Relaxed surfaces of AlMn2Co3 (P-3m1)

Miller indices refer to the conventional cell with roughly a = 4.0 Å, c = 4.9 Å. A slab's termination, or an adsorbate's site, needn't be the most stable one. Unless it was free, the lattice is the bulk crystal's, which may come from another functional.

A (10-12) slab with N added as an adsorbate (Al10Co30Mn20N, net moment 88.4 μB), relaxed in RPBE with the first 36 atoms held:
61
Lattice="8.1235 0 0 0 8.6224 0 0 0 22.4836" pbc="T T F"
Co 2.031 1.486 5.945
Co 6.093 1.486 5.945
Al 0 2.888 5.912
Al 4.062 2.888 5.912
Mn 0 5.742 5.915
Mn 4.062 5.742 5.915
Co 2.031 7.199 5.949
Co 6.093 7.199 5.949
Mn 0 0.049 5.961
Mn 4.062 0.049 5.961
Co 2.031 4.305 5.98
Co 6.093 4.305 5.98
Mn 2.031 2.88 7.934
Mn 6.093 2.88 7.934
Co 0 7.185 7.932
Co 4.062 7.185 7.932
Al 2.031 0.018 7.965
Al 6.093 0.018 7.965
Co 0 1.483 8.004
Co 4.062 1.483 8.004
Co 0 4.316 7.97
Co 4.062 4.316 7.97
Mn 2.031 5.78 7.958
Mn 6.093 5.78 7.958
Mn 0 0 9.966
Mn 4.062 0 9.966
Co 2.031 1.453 9.992
Co 6.093 1.453 9.992
Mn 0 2.907 10.018
Mn 4.062 2.907 10.018
Co 2.031 4.303 9.954
Co 6.093 4.303 9.954
Al 0 5.765 9.992
Al 4.062 5.765 9.992
Co 2.031 7.227 10.03
Co 6.093 7.227 10.03
Mn 2.039 0.028 12.027
Mn 6.084 0.028 12.027
Co 0 1.413 11.978
Co 4.062 1.432 11.99
Al 2.03 2.894 12.023
Al 6.093 2.894 12.023
Mn 2.03 5.749 12.021
Mn 6.093 5.749 12.021
Co 0 7.228 12.007
Co 4.062 7.209 12.021
Co 0 4.339 12.05
Co 4.062 4.346 12.085
Co 2.033 1.396 13.997
Co 6.09 1.396 13.997
Co 1.879 4.341 14.032
Co 6.245 4.341 14.032
Co 2.035 7.249 13.967
Co 6.088 7.249 13.967
Al 0 0.014 14.131
Al 4.062 0.016 14.074
Mn 0 2.65 14.075
Mn 4.062 2.891 14.064
Mn 4.062 5.759 14.107
Mn 0 5.995 14.09
N 0 4.321 14.74

A (10-12) slab with N added as an adsorbate (Al10Co30Mn20N, net moment 89.8 μB), relaxed in RPBE with the first 36 atoms held:
61
Lattice="8.1235 0 0 0 8.6224 0 0 0 22.4836" pbc="T T F"
Co 2.031 1.486 5.945
Co 6.093 1.486 5.945
Al 0 2.888 5.912
Al 4.062 2.888 5.912
Mn 0 5.742 5.915
Mn 4.062 5.742 5.915
Co 2.031 7.199 5.949
Co 6.093 7.199 5.949
Mn 0 0.049 5.961
Mn 4.062 0.049 5.961
Co 2.031 4.305 5.98
Co 6.093 4.305 5.98
Mn 2.031 2.88 7.934
Mn 6.093 2.88 7.934
Co 0 7.185 7.932
Co 4.062 7.185 7.932
Al 2.031 0.018 7.965
Al 6.093 0.018 7.965
Co 0 1.483 8.004
Co 4.062 1.483 8.004
Co 0 4.316 7.97
Co 4.062 4.316 7.97
Mn 2.031 5.78 7.958
Mn 6.093 5.78 7.958
Mn 0 0 9.966
Mn 4.062 0 9.966
Co 2.031 1.453 9.992
Co 6.093 1.453 9.992
Mn 0 2.907 10.018
Mn 4.062 2.907 10.018
Co 2.031 4.303 9.954
Co 6.093 4.303 9.954
Al 0 5.765 9.992
Al 4.062 5.765 9.992
Co 2.031 7.227 10.03
Co 6.093 7.227 10.03
Mn 2.027 0.025 12.041
Mn 6.095 0.024 12.043
Co 4.058 1.423 11.998
Co 0.006 1.45 12.019
Al 2.044 2.89 11.988
Al 6.083 2.888 12.008
Mn 2.028 5.755 12.017
Mn 6.093 5.753 12.023
Co 0.002 7.211 12.008
Co 4.061 7.217 12.017
Co 0.003 4.32 12.079
Co 4.055 4.355 12.074
Co 6.13 1.421 14.028
Mn 4.132 2.863 14.049
Co 6.122 4.329 14.016
Co 2.046 7.228 14.001
Co 6.097 7.233 14.002
Al 4.059 0.031 14.079
Co 2.009 1.466 14.094
Mn 8.053 2.877 14.07
Co 2.027 4.307 14.065
Mn 0.007 5.806 14.078
Mn 4.069 5.799 14.088
Al 0.013 8.621 14.055
N 1.425 2.91 15.018

A (10-12) slab with O added as an adsorbate (Al10Co30Mn20O, net moment 89.6 μB), relaxed in RPBE with the first 36 atoms held:
61
Lattice="8.1235 0 0 0 8.6224 0 0 0 22.4836" pbc="T T F"
Co 2.031 1.486 5.945
Co 6.093 1.486 5.945
Al 0 2.888 5.912
Al 4.062 2.888 5.912
Mn 0 5.742 5.915
Mn 4.062 5.742 5.915
Co 2.031 7.199 5.949
Co 6.093 7.199 5.949
Mn 0 0.049 5.961
Mn 4.062 0.049 5.961
Co 2.031 4.305 5.98
Co 6.093 4.305 5.98
Mn 2.031 2.88 7.934
Mn 6.093 2.88 7.934
Co 0 7.185 7.932
Co 4.062 7.185 7.932
Al 2.031 0.018 7.965
Al 6.093 0.018 7.965
Co 0 1.483 8.004
Co 4.062 1.483 8.004
Co 0 4.316 7.97
Co 4.062 4.316 7.97
Mn 2.031 5.78 7.958
Mn 6.093 5.78 7.958
Mn 0 0 9.966
Mn 4.062 0 9.966
Co 2.031 1.453 9.992
Co 6.093 1.453 9.992
Mn 0 2.907 10.018
Mn 4.062 2.907 10.018
Co 2.031 4.303 9.954
Co 6.093 4.303 9.954
Al 0 5.765 9.992
Al 4.062 5.765 9.992
Co 2.031 7.227 10.03
Co 6.093 7.227 10.03
Mn 2.028 0.029 12.031
Mn 6.097 0.027 12.046
Co 0.001 1.431 11.993
Co 4.064 1.424 11.978
Al 2.031 2.888 12.02
Al 6.098 2.889 12.016
Mn 2.034 5.759 12.011
Mn 6.091 5.75 12.017
Co 0 7.203 12.03
Co 4.065 7.217 12.009
Co 0.001 4.345 12.052
Co 4.057 4.349 12.069
Co 2.032 1.392 14.005
Co 6.108 1.435 14.02
Mn 4.067 2.856 14.028
Co 2.042 4.346 14.016
Co 6.075 4.345 14.014
Co 2.029 7.248 13.966
Co 6.109 7.211 13.989
Al 4.083 0.018 14.067
Al 8.113 0.018 14.084
Mn 0.009 2.841 14.084
Mn 0.009 5.808 14.12
Mn 4.065 5.8 14.072
O 0.533 4.32 15.139

A (10-12) slab with O added as an adsorbate (Al10Co30Mn20O, net moment 90.1 μB), relaxed in RPBE with the first 36 atoms held:
61
Lattice="8.1235 0 0 0 8.6224 0 0 0 22.4836" pbc="T T F"
Co 2.031 1.486 5.945
Co 6.093 1.486 5.945
Al 0 2.888 5.912
Al 4.062 2.888 5.912
Mn 0 5.742 5.915
Mn 4.062 5.742 5.915
Co 2.031 7.199 5.949
Co 6.093 7.199 5.949
Mn 0 0.049 5.961
Mn 4.062 0.049 5.961
Co 2.031 4.305 5.98
Co 6.093 4.305 5.98
Mn 2.031 2.88 7.934
Mn 6.093 2.88 7.934
Co 0 7.185 7.932
Co 4.062 7.185 7.932
Al 2.031 0.018 7.965
Al 6.093 0.018 7.965
Co 0 1.483 8.004
Co 4.062 1.483 8.004
Co 0 4.316 7.97
Co 4.062 4.316 7.97
Mn 2.031 5.78 7.958
Mn 6.093 5.78 7.958
Mn 0 0 9.966
Mn 4.062 0 9.966
Co 2.031 1.453 9.992
Co 6.093 1.453 9.992
Mn 0 2.907 10.018
Mn 4.062 2.907 10.018
Co 2.031 4.303 9.954
Co 6.093 4.303 9.954
Al 0 5.765 9.992
Al 4.062 5.765 9.992
Co 2.031 7.227 10.03
Co 6.093 7.227 10.03
Mn 2.033 0.029 12.033
Mn 6.091 0.029 12.033
Co 0 1.42 11.972
Co 4.062 1.43 11.982
Al 2.027 2.897 12.029
Al 6.097 2.897 12.029
Co 0 4.347 12.043
Mn 2.03 5.748 12.024
Mn 6.093 5.748 12.024
Co 0 7.216 12.013
Co 4.062 7.212 12.015
Co 4.062 4.351 12.082
Co 2.026 1.408 14.008
Co 6.097 1.408 14.008
Mn 0 2.787 14.049
Mn 4.062 2.868 14.039
Co 2.023 7.239 13.976
Co 6.101 7.239 13.976
Al 0 0.021 14.08
Al 4.062 0.018 14.068
Co 1.961 4.346 14.068
Co 6.163 4.346 14.068
Mn 4.062 5.794 14.085
Mn 0 5.872 14.088
O 0 4.327 15.112
